Relaxed crystal structures

Na3AsSe4 (I-43m), relaxed in r2SCAN+rVV10:
{"group": "I-43m", "cell": {"a": 7.302}, "sites": [["Na", "6b", 0, 0.5, 0.5], ["As", "2a", 0, 0, 0], ["Se", "8c", 0.1847, 0.1847, 0.1847]]}

K3SbS4 (Fmm2), relaxed in r2SCAN+rVV10:
{"group": "Fmm2", "cell": {"a": 11.356, "b": 10.323, "c": 7.695}, "sites": [["Sb", "4a", 0, 0, 0], ["K", "4a", 0, 0, 0.4955], ["K", "8b", 0.25, 0.25, -0.0457], ["S", "8d", 0.1727, 0, 0.1719], ["S", "8c", 0, 0.1837, 0.8201]]}

Tl3SbS4 (I-43m), relaxed in r2SCAN+rVV10:
{"group": "I-43m", "cell": {"a": 7.667}, "sites": [["Tl", "6b", 0, 0.5, 0.5], ["Sb", "2a", 0, 0, 0], ["S", "8c", 0.1777, 0.1777, 0.1777]]}

Cs3TaTe4 (I-43m), relaxed in r2SCAN+rVV10:
{"group": "I-43m", "cell": {"a": 9.08}, "sites": [["Cs", "6b", 0, 0.5, 0.5], ["Ta", "2a", 0, 0, 0], ["Te", "8c", 0.1667, 0.1667, 0.1667]]}
